Relaxed structures: Ba2Fe2Rh2SbAs3

In Ba2Fe2Rh2SbAs3, every Sb atom was replaced by P or Bi. Each began in the structure of Ba2Fe2Rh2SbAs3, and the atoms and the lattice relaxed within its symmetry.

Ba2Fe2Rh2SbAs3 (C2), relaxed in r2SCAN (our DFT code):
{"group": "C2", "cell": {"a": 5.753, "b": 13.033, "c": 5.756, "beta": 90.43}, "sites": [["As", "2a", 0, 0.3477, 0], ["As", "2b", 0, 0.1538, 0.5], ["As", "2b", 0, 0.8495, 0.5], ["Ba", "2a", 0, 0.9922, 0], ["Ba", "2b", 0, 0.4938, 0.5], ["Fe", "4c", 0.2433, 0.2544, 0.257], ["Rh", "4c", 0.2453, 0.2552, 0.7443], ["Sb", "2a", 0, 0.6437, 0]]}

Ba2Fe2Rh2SbAs3 (C2), relaxed in PBEsol (our DFT code):
{"group": "C2", "cell": {"a": 5.701, "b": 12.8, "c": 5.703, "beta": 90.42}, "sites": [["As", "2a", 0, 0.3503, 0], ["As", "2b", 0, 0.1512, 0.5], ["As", "2b", 0, 0.8523, 0.5], ["Ba", "2a", 0, 0.9923, 0], ["Ba", "2b", 0, 0.4936, 0.5], ["Fe", "4c", 0.2438, 0.2545, 0.2567], ["Rh", "4c", 0.2457, 0.2552, 0.7444], ["Sb", "2a", 0, 0.6408, 0]]}

Ba2Fe2Rh2SbAs3 (C2), relaxed in LDA (VASP):
{"group": "C2", "cell": {"a": 5.66, "b": 12.711, "c": 5.663, "beta": 90.44}, "sites": [["As", "2a", 0, 0.3507, 0], ["As", "2b", 0, 0.1505, 0.5], ["As", "2b", 0, 0.8528, 0.5], ["Ba", "2a", 0, 0.9923, 0], ["Ba", "2b", 0, 0.4935, 0.5], ["Fe", "4c", 0.2439, 0.2545, 0.2567], ["Rh", "4c", 0.2458, 0.2552, 0.7444], ["Sb", "2a", 0, 0.6406, 0]]}

Ba2Fe2Rh2SbAs3 (C2), relaxed in MS-B86bl (VASP):
{"group": "C2", "cell": {"a": 5.762, "b": 12.942, "c": 5.77, "beta": 90.32}, "sites": [["As", "2a", 0, 0.3481, 0], ["As", "2b", 0, 0.1535, 0.5], ["As", "2b", 0, 0.8496, 0.5], ["Ba", "2a", 0, 0.9921, 0], ["Ba", "2b", 0, 0.494, 0.5], ["Fe", "4c", 0.2434, 0.2545, 0.2572], ["Rh", "4c", 0.2451, 0.255, 0.7444], ["Sb", "2a", 0, 0.6436, 0]]}

Ba2Fe2Rh2SbAs3 (C2), relaxed in r2SCAN+rVV10 (our DFT code):
{"group": "C2", "cell": {"a": 5.729, "b": 12.928, "c": 5.733, "beta": 90.43}, "sites": [["As", "2a", 0, 0.3486, 0], ["As", "2b", 0, 0.1525, 0.5], ["As", "2b", 0, 0.8505, 0.5], ["Ba", "2a", 0, 0.9925, 0], ["Ba", "2b", 0, 0.4941, 0.5], ["Fe", "4c", 0.2434, 0.2543, 0.257], ["Rh", "4c", 0.2453, 0.2551, 0.7442], ["Sb", "2a", 0, 0.6428, 0]]}

Ba2Fe2Rh2SbAs3 (C2), relaxed in HSE06 (our DFT code):
{"group": "C2", "cell": {"a": 5.779, "b": 12.707, "c": 5.782, "beta": 90.27}, "sites": [["As", "2a", 0, 0.346, 0], ["As", "2b", 0, 0.1551, 0.5], ["As", "2b", 0, 0.8474, 0.5], ["Ba", "2a", 0, 0.9931, 0], ["Ba", "2b", 0, 0.4947, 0.5], ["Fe", "4c", 0.2439, 0.2548, 0.2562], ["Rh", "4c", 0.2453, 0.2551, 0.7448], ["Sb", "2a", 0, 0.6439, 0]]}

Ba2Fe2Rh2As3P (C2), relaxed in PBEsol (our DFT code):
{"group": "C2", "cell": {"a": 5.572, "b": 12.556, "c": 5.572, "beta": 90.27}, "sites": [["As", "2a", 0, 0.6474, 0], ["As", "2b", 0, 0.1481, 0.5], ["As", "2b", 0, 0.8542, 0.5], ["Ba", "2a", 0, 0.9978, 0], ["Ba", "2b", 0, 0.4977, 0.5], ["Fe", "4c", 0.2465, 0.2527, 0.2464], ["P", "2a", 0, 0.3428, 0], ["Rh", "4c", 0.2474, 0.2533, 0.753]]}

Ba2Fe2Rh2As3P (C2), relaxed in HSE06 (our DFT code):
{"group": "C2", "cell": {"a": 5.626, "b": 12.532, "c": 5.631, "beta": 90.22}, "sites": [["As", "2a", 0, 0.6509, 0], ["As", "2b", 0, 0.1514, 0.5], ["As", "2b", 0, 0.85, 0.5], ["Ba", "2a", 0, 0.9987, 0], ["Ba", "2b", 0, 0.4985, 0.5], ["Fe", "4c", 0.2461, 0.2529, 0.2461], ["P", "2a", 0, 0.3381, 0], ["Rh", "4c", 0.2469, 0.2533, 0.7533]]}

Ba2Fe2Rh2BiAs3 (C2), relaxed in PBEsol (our DFT code):
{"group": "C2", "cell": {"a": 5.725, "b": 12.934, "c": 5.73, "beta": 90.58}, "sites": [["As", "2a", 0, 0.3505, 0], ["As", "2b", 0, 0.1542, 0.5], ["As", "2b", 0, 0.8526, 0.5], ["Ba", "2a", 0, 0.9876, 0], ["Ba", "2b", 0, 0.4891, 0.5], ["Bi", "2a", 0, 0.636, 0], ["Fe", "4c", 0.2422, 0.2569, 0.2584], ["Rh", "4c", 0.2446, 0.2581, 0.7433]]}

Ba2Fe2Rh2BiAs3 (C2), relaxed in LDA (VASP):
{"group": "C2", "cell": {"a": 5.683, "b": 12.845, "c": 5.689, "beta": 90.6}, "sites": [["As", "2a", 0, 0.3508, 0], ["As", "2b", 0, 0.1534, 0.5], ["As", "2b", 0, 0.8532, 0.5], ["Ba", "2a", 0, 0.9877, 0], ["Ba", "2b", 0, 0.4892, 0.5], ["Bi", "2a", 0, 0.6359, 0], ["Fe", "4c", 0.2423, 0.2569, 0.2584], ["Rh", "4c", 0.2447, 0.258, 0.7432]]}

Ba2Fe2Rh2BiAs3 (C2), relaxed in MS-B86bl (VASP):
{"group": "C2", "cell": {"a": 5.791, "b": 13.055, "c": 5.801, "beta": 90.39}, "sites": [["As", "2a", 0, 0.3487, 0], ["As", "2b", 0, 0.1568, 0.5], ["As", "2b", 0, 0.8499, 0.5], ["Ba", "2a", 0, 0.9871, 0], ["Ba", "2b", 0, 0.4892, 0.5], ["Bi", "2a", 0, 0.6382, 0], ["Fe", "4c", 0.2418, 0.2571, 0.2585], ["Rh", "4c", 0.2439, 0.2579, 0.7431]]}

Ba2Fe2Rh2BiAs3 (C2), relaxed in r2SCAN+rVV10 (our DFT code):
{"group": "C2", "cell": {"a": 5.756, "b": 13.031, "c": 5.762, "beta": 90.57}, "sites": [["As", "2a", 0, 0.3489, 0], ["As", "2b", 0, 0.1551, 0.5], ["As", "2b", 0, 0.8509, 0.5], ["Ba", "2a", 0, 0.9883, 0], ["Ba", "2b", 0, 0.4902, 0.5], ["Bi", "2a", 0, 0.6378, 0], ["Fe", "4c", 0.2418, 0.2565, 0.2587], ["Rh", "4c", 0.244, 0.2579, 0.7429]]}

Ba2Fe2Rh2BiAs3 (C2), relaxed in HSE06 (our DFT code):
{"group": "C2", "cell": {"a": 5.816, "b": 12.782, "c": 5.82, "beta": 90.35}, "sites": [["As", "2a", 0, 0.3464, 0], ["As", "2b", 0, 0.1583, 0.5], ["As", "2b", 0, 0.8475, 0.5], ["Ba", "2a", 0, 0.9889, 0], ["Ba", "2b", 0, 0.4901, 0.5], ["Bi", "2a", 0, 0.6384, 0], ["Fe", "4c", 0.2423, 0.2573, 0.2577], ["Rh", "4c", 0.244, 0.2579, 0.7436]]}
